Relaxed crystal structures

Ta3Te4 (P63/m), relaxed in r2SCAN:
{"group": "P6_3/m", "cell": {"a": 10.81, "c": 3.619}, "sites": [["Ta", "6h", 0.488, 0.0972, 0.25], ["Te", "2c", "1/3", "2/3", 0.25], ["Te", "6h", 0.338, 0.27, 0.25]]}

Sc3S4 (P63/m), relaxed in r2SCAN:
{"group": "P6_3/m", "cell": {"a": 10.106, "c": 3.715}, "sites": [["Sc", "6h", 0.4771, 0.1391, 0.25], ["S", "2c", "1/3", "2/3", 0.25], ["S", "6h", 0.3713, 0.3239, 0.25]]}
